Relaxed crystal structures

Ba2Ir5B4 (Fmmm), relaxed in r2SCAN:
{"group": "Fmmm", "cell": {"a": 5.639, "b": 10.473, "c": 11.314}, "sites": [["Ba", "8i", 0, 0, 0.3555], ["Ir", "4a", 0, 0, 0], ["Ir", "8e", 0.25, 0.25, 0], ["Ir", "8f", 0.25, 0.25, 0.25], ["B", "16m", 0, 0.1669, 0.1268]]}
